Relaxed crystal structures

La3Ni2Ga2 (Pbcm), relaxed in r2SCAN:
{"group": "Pbcm", "cell": {"a": 5.717, "b": 8.341, "c": 13.132}, "sites": [["La", "4d", 0.179, 0.253, 0.25], ["La", "8e", 0.3361, 0.5992, 0.5946], ["Ni", "8e", 0.1036, 0.5361, 0.0874], ["Ga", "4c", 0.1477, 0.25, 0], ["Ga", "4d", 0.3115, 0.6058, 0.25]]}

Pr2NiGa12 (P4/nbm), relaxed in r2SCAN:
{"group": "P4/nbm", "origin": 2, "cell": {"a": 6.031, "c": 15.35}, "sites": [["Pr", "4h", 0.75, 0.25, 0.2433], ["Ni", "2c", 0.75, 0.25, 0], ["Ga", "4g", 0.25, 0.25, 0.1815], ["Ga", "4g", 0.25, 0.25, 0.3413], ["Ga", "8m", 0.0003, 0.9997, 0.0829], ["Ga", "8m", 0.0738, 0.9262, 0.5709]]}
